Relaxed crystal structures

AgTaS3 (Cmcm), relaxed in HSE06:
{"group": "Cmcm", "cell": {"a": 3.386, "b": 14.306, "c": 7.713}, "sites": [["Ag", "4a", 0, 0, 0], ["Ta", "4c", 0, 0.2628, 0.25], ["S", "4c", 0, 0.8946, 0.25], ["S", "8f", 0, 0.3248, 0.5704]]}

AgTaS2 (P63/mmc), relaxed in HSE06:
{"group": "P6_3/mmc", "cell": {"a": 3.348, "c": 14.421}, "sites": [["Ag", "2a", 0, 0, 0], ["Ta", "2b", 0, 0, 0.25], ["S", "4f", "1/3", "2/3", 0.1422]]}

AgTaMo2S6 (Cm), relaxed in HSE06:
{"group": "Cm", "cell": {"a": 5.582, "b": 9.685, "c": 8.205, "beta": 116.23}, "sites": [["Ag", "2a", 0.8333, 0, 0.5], ["Ta", "2a", 0.1202, 0, -0.0375], ["Mo", "4b", 0.1266, 0.3316, -0.0367], ["S", "2a", 0.5976, 0, 0.1699], ["S", "2a", 0.3335, 0, 0.7557], ["S", "4b", 0.5924, 0.331, 0.173], ["S", "4b", 0.3158, 0.3282, 0.7521]]}

AgSbS2 (C2/c), relaxed in HSE06:
{"group": "C2/c", "cell": {"a": 7.977, "b": 8.167, "c": 6.751, "beta": 124.52}, "sites": [["Ag", "4e", 0, 0.1151, 0.25], ["Sb", "4e", 0, 0.6088, 0.25], ["S", "8f", 0.2265, 0.4093, 0.2456]]}

AgGaS2 (P-4m2), relaxed in HSE06:
{"group": "P-4m2", "cell": {"a": 3.759, "c": 6.143}, "sites": [["Ag", "1a", 0, 0, 0], ["Ga", "1c", 0.5, 0.5, 0.5], ["S", "2g", 0, 0.5, 0.2833]]}

AgAuS2 (P42/mmc), relaxed in HSE06:
{"group": "P4_2/mmc", "cell": {"a": 3.717, "c": 12.841}, "sites": [["Ag", "2f", 0.5, 0.5, 0.25], ["Au", "2a", 0, 0, 0], ["S", "4i", 0, 0.5, 0.1156]]}
